Relaxed structures: P63/mmc GaS(0001) on R-3m Bi2Te2S(0001)

4 cells of GaS(0001) on 3 of Bi2Te2S(0001), with [2-1-10] along [10-10]; the film is strained by +3.1% and +3.1% in the plane and −1.7% along its normal. The learned potential PET-MAD placed the film on the substrate, for up to three pairs of terminations. DFT then relaxed up to 6 Å on each side of the interface, with the rest of the substrate held and the rest of the film rigid, and the same atoms of each slab alone.

The interface (18 Bi, 24 Ga, 33 S and 18 Te atoms), relaxed in r2SCAN+rVV10:
93
Lattice="0 7.3771 0 -6.3888 -3.6886 0 0 0 64" pbc="T T F"
Te -6.383 -3.685 6.708
Te -4.253 0.003 6.708
Te -2.124 3.692 6.708
Bi -4.254 -2.454 8.48
Bi -6.384 1.235 8.48
Bi -2.124 1.235 8.48
S -6.384 -1.227 10.223
S -2.125 -1.227 10.223
S -4.254 2.462 10.223
Bi -4.259 0 11.947
Bi 0 0 11.947
Bi -2.13 3.689 11.947
Te -4.259 -2.459 13.724
Te -2.13 1.23 13.724
Te 0 4.918 13.724
Te -2.13 -1.23 16.903
Te -4.259 2.459 16.903
Te 0 2.459 16.903
Bi -4.259 0 18.68
Bi 0 0 18.68
Bi -2.13 3.689 18.68
S -4.259 -2.459 20.41
S -2.13 1.23 20.41
S 0 4.918 20.41
Bi -2.13 -1.23 22.14
Bi -4.259 2.459 22.14
Bi 0 2.459 22.14
Te -4.259 0 23.918
Te 0 0 23.918
Te -2.13 3.689 23.918
Te -4.259 -2.459 27.097
Te -2.13 1.23 27.097
Te 0 4.918 27.097
Bi -2.13 -1.23 28.874
Bi -4.259 2.459 28.874
Bi 0 2.459 28.874
S -4.244 -0.011 30.601
S -0.003 0.019 30.6
S -2.146 3.68 30.605
Bi -2.135 1.231 32.336
Bi -4.262 4.915 32.337
Bi -0.003 4.918 32.314
Te -4.28 2.447 34.103
Te -0.006 2.488 34.091
Te -2.111 6.131 34.094
S -6.106 -2.222 37.608
S -2.929 -0.346 37.6
S -6.116 1.481 37.572
S -2.906 3.336 37.582
Ga -5.057 -0.358 38.611
Ga -1.853 1.491 38.612
Ga -5.037 3.313 38.607
Ga -1.851 5.181 38.604
Ga -5.048 -0.357 41.049
Ga -1.851 1.487 41.05
Ga -5.043 3.325 41.047
Ga -1.85 5.176 41.045
S -6.11 -2.203 42.067
S -2.916 -0.359 42.067
S -6.11 1.486 42.067
S -2.916 3.33 42.067
S -5.049 -0.355 45.183
S -1.854 1.49 45.183
S -5.049 3.334 45.183
S -1.854 5.178 45.183
Ga -6.113 -2.198 46.209
Ga -2.918 -0.354 46.209
Ga -6.113 1.49 46.209
Ga -2.918 3.334 46.209
Ga -6.112 -2.202 48.65
Ga -2.918 -0.358 48.65
Ga -6.112 1.486 48.65
Ga -2.918 3.33 48.65
S -5.047 -0.358 49.675
S -1.853 1.487 49.675
S -5.047 3.331 49.675
S -1.853 5.175 49.675
S -6.107 -2.199 52.791
S -2.913 -0.354 52.791
S -6.107 1.49 52.791
S -2.913 3.334 52.791
Ga -5.041 -0.356 53.818
Ga -1.847 1.488 53.818
Ga -5.041 3.333 53.818
Ga -1.847 5.177 53.818
Ga -5.048 -0.356 56.266
Ga -1.853 1.489 56.266
Ga -5.048 3.333 56.266
Ga -1.853 5.177 56.266
S -6.112 -2.199 57.3
S -2.918 -0.355 57.3
S -6.112 1.489 57.3
S -2.918 3.333 57.3

The strained slab of P63/mmc GaS(0001) alone (24 Ga and 24 S atoms), relaxed in r2SCAN+rVV10:
48
Lattice="0 7.3771 0 -6.3888 -3.6886 0 0 0 33.6" pbc="T T F"
S -6.109 -2.2 6.953
S -2.914 -0.356 6.953
S -6.109 1.488 6.953
S -2.915 3.332 6.953
Ga -5.044 -0.356 7.975
Ga -1.85 1.489 7.975
Ga -5.044 3.333 7.975
Ga -1.85 5.177 7.975
Ga -5.042 -0.355 10.417
Ga -1.848 1.489 10.417
Ga -5.043 3.334 10.417
Ga -1.848 5.178 10.417
S -6.107 -2.199 11.439
S -2.913 -0.355 11.439
S -6.107 1.49 11.439
S -2.913 3.334 11.439
S -5.046 -0.351 14.554
S -1.852 1.494 14.554
S -5.046 3.338 14.554
S -1.852 5.182 14.554
Ga -6.11 -2.194 15.581
Ga -2.916 -0.35 15.581
Ga -6.11 1.494 15.581
Ga -2.916 3.339 15.581
Ga -6.11 -2.198 18.021
Ga -2.915 -0.354 18.021
Ga -6.11 1.49 18.021
Ga -2.915 3.335 18.021
S -5.044 -0.354 19.047
S -1.85 1.491 19.047
S -5.044 3.335 19.047
S -1.85 5.179 19.047
S -6.104 -2.195 22.163
S -2.91 -0.35 22.163
S -6.104 1.494 22.163
S -2.91 3.338 22.163
Ga -5.039 -0.352 23.189
Ga -1.844 1.493 23.189
Ga -5.039 3.337 23.189
Ga -1.844 5.181 23.189
Ga -5.045 -0.352 25.637
Ga -1.851 1.493 25.637
Ga -5.045 3.337 25.637
Ga -1.851 5.181 25.637
S -6.109 -2.195 26.671
S -2.915 -0.351 26.671
S -6.109 1.493 26.671
S -2.915 3.338 26.671
